Relaxed point defects in Be2SnSiAs4 (I-4)

Each is one defect in a periodic cell, named by the atoms that it adds and removes. Nearby atoms may have rearranged, and its site needn't be the most stable one. Unless it was free, the lattice is the bulk crystal's, which may come from another functional.

As in place of one Sn atom (As25Be12Si6Sn5, charge -1), relaxed in r2SCAN:
48
Lattice="2.737 -8.211 -5.4868 2.737 8.211 -5.4868 8.211 -2.737 5.4868" pbc="T T T"
Be 5.474 -2.72 -8.24
Si 8.196 -0.013 -8.216
Be 5.469 2.73 -8.24
As 3.997 -3.905 -6.939
As 6.962 -1.57 -6.931
As 3.984 1.588 -6.928
Sn 5.466 -5.466 -5.482
Be 8.189 -2.735 -5.497
As 5.466 0.009 -5.506
Sn 10.924 0 -5.472
As 3.921 -1.466 -4.056
As 3.912 -6.966 -4.04
As 7.022 -3.983 -4.032
As 12.495 -3.981 -4.036
As 9.364 -1.504 -4.032
As 7.02 1.492 -4.05
As 3.9 3.991 -4.042
Be 8.215 -5.474 -2.755
Si 5.459 -2.706 -2.762
Be 2.752 0.005 -2.765
Be 8.187 -0.003 -2.775
Si 5.471 2.736 -2.77
Si 10.956 -2.712 -2.729
As 9.668 -9.756 -1.457
As 6.735 -6.654 -1.461
As 4.215 -4.287 -1.472
As 9.681 -4.285 -1.458
As 1.262 -1.183 -1.461
As 6.729 -1.176 -1.454
As 4.206 1.197 -1.453
As 9.697 1.159 -1.472
As 6.698 4.322 -1.471
Be 5.461 -5.487 -0.03
Be 10.951 -5.455 -0.026
Sn 2.734 -2.742 -0.009
Sn 8.207 -2.729 0.007
Be 5.473 0.012 -0.02
Be 10.945 -0.005 -0.01
Sn 8.208 2.752 -0.043
As 9.771 -6.714 1.44
As 6.64 -4.235 1.447
As 4.284 -1.242 1.437
As 6.66 1.265 1.438
As 9.767 -1.234 1.457
Si 8.21 -5.48 2.738
Be 5.458 -2.734 2.723
Si 8.202 0.018 2.743
Be 8.2 -2.739 5.465

As in place of one Sn atom (As65Be32Si16Sn15, charge +1), relaxed in r2SCAN:
128
Lattice="10.948 10.948 0 -10.948 10.948 0 0 10.948 10.9736" pbc="T T T"
Be -5.467 5.483 -0.001
Be 5.481 5.487 0
Sn -2.733 8.204 0.009
Sn 2.744 8.2 0.001
Be 0.005 10.958 0.002
Sn -2.741 13.683 0.002
Sn 2.737 13.672 0.008
Be 0.002 16.436 0.001
Sn -2.738 19.147 0
As -1.185 9.694 1.441
As 4.287 9.695 1.438
As -6.656 15.169 1.439
As -1.182 15.164 1.437
As 4.29 15.166 1.44
As -1.18 20.637 1.436
As -1.186 4.2 1.451
As -4.291 6.731 1.465
As 1.181 6.738 1.46
As -6.675 9.685 1.452
As -9.765 12.213 1.458
As -4.288 12.208 1.463
As 1.181 12.207 1.465
As 6.675 12.211 1.476
As -4.292 17.683 1.464
As 1.186 17.7 1.476
Si -2.73 5.473 2.745
Si 2.745 5.485 2.735
Be -5.467 8.226 2.747
Be 0.007 8.229 2.744
Be 5.474 8.224 2.738
Si 2.738 10.948 2.744
Si -8.212 10.978 2.749
Si -2.732 10.952 2.745
Be -5.461 13.706 2.737
Be 0.005 13.699 2.744
Be 5.481 13.697 2.747
Si -2.737 16.418 2.736
Si 2.739 16.424 2.745
Be -10.91 13.691 2.76
Be -0.025 19.185 2.762
Si -2.726 21.869 2.752
As -1.471 7.028 4.038
As -3.984 9.394 4.03
As 1.485 9.396 4.033
As -6.931 12.505 4.037
As -1.469 12.501 4.041
As 4.001 12.501 4.038
As -9.457 14.886 4.029
As -3.985 14.867 4.032
As 1.488 14.868 4.031
As 6.976 14.854 4.029
As -6.946 17.979 4.04
As -1.472 17.96 4.038
As 3.993 17.986 4.037
As -3.999 20.34 4.033
As 1.434 20.4 4.1
As -1.417 23.396 4.11
Sn 0.002 5.475 5.488
Be -2.728 8.224 5.485
Be 2.741 8.224 5.486
Sn -5.462 10.939 5.485
Sn 0.001 10.94 5.487
Sn 5.466 10.941 5.487
Be -8.216 13.686 5.452
Be -2.728 13.694 5.486
Be 2.742 13.693 5.486
Sn -5.474 16.412 5.479
Sn 0.001 16.403 5.488
Sn 5.477 16.412 5.494
Be -2.719 19.178 5.453
Be 2.735 19.181 5.519
As 0.004 21.889 5.487
Be -2.721 24.632 5.521
As -1.554 9.474 6.949
As -3.921 12.429 6.926
As 1.552 12.427 6.924
As 3.916 14.944 6.95
As -9.396 17.906 6.928
As -3.911 17.913 6.928
As 1.555 17.891 6.926
As 7.029 17.906 6.924
As -1.499 20.475 6.88
As 1.498 23.324 6.856
As -3.938 23.38 6.93
As -7.044 14.931 6.953
As -1.554 14.943 6.952
As -7.03 20.419 6.951
As 3.935 20.417 6.951
As -1.56 25.908 6.952
Si 0.001 8.215 8.228
Be -2.729 10.963 8.229
Be 2.741 10.965 8.229
Si -5.474 13.681 8.228
Si 0.006 13.685 8.228
Si 5.47 13.693 8.238
Be -8.208 16.437 8.226
Be -2.73 16.436 8.227
Be 2.747 16.433 8.236
Be 8.212 16.446 8.236
Si -5.471 19.161 8.227
Si 0.031 19.168 8.221
Si 5.485 19.158 8.237
Be -2.722 21.943 8.213
Be 2.732 21.88 8.212
Si -0.027 24.63 8.223
As -1.247 12.131 9.517
As -4.211 15.237 9.525
As 1.266 15.237 9.526
As -6.723 17.604 9.517
As -1.255 17.623 9.505
As 4.225 17.607 9.519
As -9.683 20.713 9.524
As -4.191 20.707 9.513
As 1.27 20.715 9.53
As 6.744 20.715 9.528
As -6.727 23.079 9.52
As -1.256 23.079 9.524
As 4.204 23.079 9.506
As -4.209 26.19 9.527
As 1.271 26.168 9.513
As -1.249 28.557 9.52
Be 0.008 10.959 10.97
Sn -2.733 13.674 10.966
Be 0.012 16.431 10.972
Sn -8.212 19.151 10.965
Be -5.465 21.914 10.972
Be 5.478 21.903 10.972
Sn -8.204 24.632 10.972

As in place of one Sn atom (As65Be32Si16Sn15, atomic moments summing to 0.5 μB), relaxed in r2SCAN:
128
Lattice="10.948 10.948 0 -10.948 10.948 0 0 10.948 10.9736" pbc="T T T"
Sn -2.732 8.204 0
Sn 2.736 8.201 0
Sn -8.213 13.673 0.006
Sn 2.736 13.678 0.006
Sn 8.208 13.673 -0.001
Be 0.003 16.434 0
Sn -2.738 19.153 0.004
Sn 2.735 19.154 0.001
As -1.188 4.212 1.445
As -1.186 9.691 1.443
As 4.288 9.69 1.44
As -6.662 15.166 1.441
As -1.188 15.167 1.439
As 4.286 15.174 1.443
As -1.186 20.641 1.443
As -4.291 6.732 1.462
As 1.182 6.728 1.461
As -6.671 9.694 1.454
As -9.771 12.204 1.465
As -4.293 12.207 1.459
As 1.18 12.206 1.461
As 6.648 12.207 1.458
As -4.293 17.677 1.46
As 1.179 17.691 1.471
Be -5.47 8.226 2.745
Be 0.006 8.222 2.742
Be 5.478 8.223 2.74
Si -2.737 10.95 2.742
Si 2.737 10.948 2.742
Si 8.214 10.951 2.744
Be -5.471 13.698 2.742
Be 0.002 13.698 2.741
Be 5.476 13.698 2.742
Si -8.212 16.42 2.747
Si -2.739 16.42 2.744
Si 8.215 16.421 2.749
Si 2.733 16.428 2.751
Be -0.009 19.186 2.759
Si 2.721 21.901 2.762
Be 0.002 24.632 2.752
As -1.47 7.026 4.043
As -3.992 9.398 4.035
As 1.483 9.395 4.033
As -6.942 12.498 4.04
As -1.472 12.499 4.04
As 4.002 12.497 4.04
As -9.469 14.864 4.032
As -3.997 14.871 4.034
As 1.481 14.867 4.034
As 6.969 14.854 4.032
As -6.942 17.971 4.038
As -1.472 17.967 4.037
As 3.99 17.99 4.04
As -3.994 20.347 4.026
As 1.445 20.364 4.084
As -1.464 23.42 4.06
Be -2.735 8.219 5.486
Be 2.742 8.216 5.482
Sn 0 10.94 5.488
Be -8.215 13.682 5.473
Be -2.734 13.696 5.482
Be 2.743 13.694 5.485
Sn -5.472 16.417 5.5
Sn 0 16.411 5.486
Sn 5.474 16.414 5.476
Be -2.72 19.182 5.464
Be 2.726 19.177 5.503
Sn -5.474 21.887 5.488
As 0.007 21.899 5.49
Sn 5.473 21.887 5.492
Be -2.721 24.629 5.496
Sn 0 27.359 5.487
As -1.555 9.468 6.947
As -3.922 12.429 6.926
As 1.551 12.43 6.927
As -7.043 14.933 6.948
As -1.554 14.942 6.947
As 3.921 14.945 6.947
As -9.4 17.904 6.926
As -3.906 17.921 6.928
As 1.55 17.895 6.931
As 7.024 17.898 6.927
As -7.031 20.417 6.945
As -1.513 20.442 6.894
As -3.924 23.375 6.928
As 1.549 23.351 6.911
As -1.55 25.886 6.95
As 3.921 20.414 6.952
Be -2.734 10.959 8.228
Be 2.743 10.962 8.229
Si -5.477 13.683 8.227
Si 0.002 13.687 8.232
Si 5.474 13.685 8.228
Be -8.208 16.437 8.227
Be -2.73 16.437 8.226
Be 2.744 16.433 8.231
Be 8.216 16.431 8.228
Si -5.47 19.166 8.226
Si 0.011 19.174 8.217
Si 5.477 19.156 8.232
Si 10.947 19.16 8.234
Be -2.711 21.916 8.208
Be 2.736 21.899 8.223
Si 0.007 24.622 8.223
As -1.255 12.132 9.518
As -4.21 15.237 9.523
As 1.269 15.236 9.528
As -6.726 17.61 9.518
As -1.251 17.615 9.508
As 4.221 17.603 9.522
As -9.682 20.712 9.526
As -4.194 20.713 9.515
As 1.269 20.712 9.526
As 6.739 20.708 9.526
As -6.727 23.081 9.522
As -1.249 23.078 9.517
As 4.213 23.082 9.517
As -4.207 26.18 9.526
As 1.268 26.182 9.522
As -1.258 28.553 9.521
Be 0.002 10.956 10.971
Be -5.469 16.432 10.97
Be 0.004 16.43 10.969
Be 5.479 16.427 10.971
Be -5.469 21.904 10.971
Be 0.004 21.902 10.971
Be 5.473 21.902 10.967
Sn -2.732 24.621 10.972
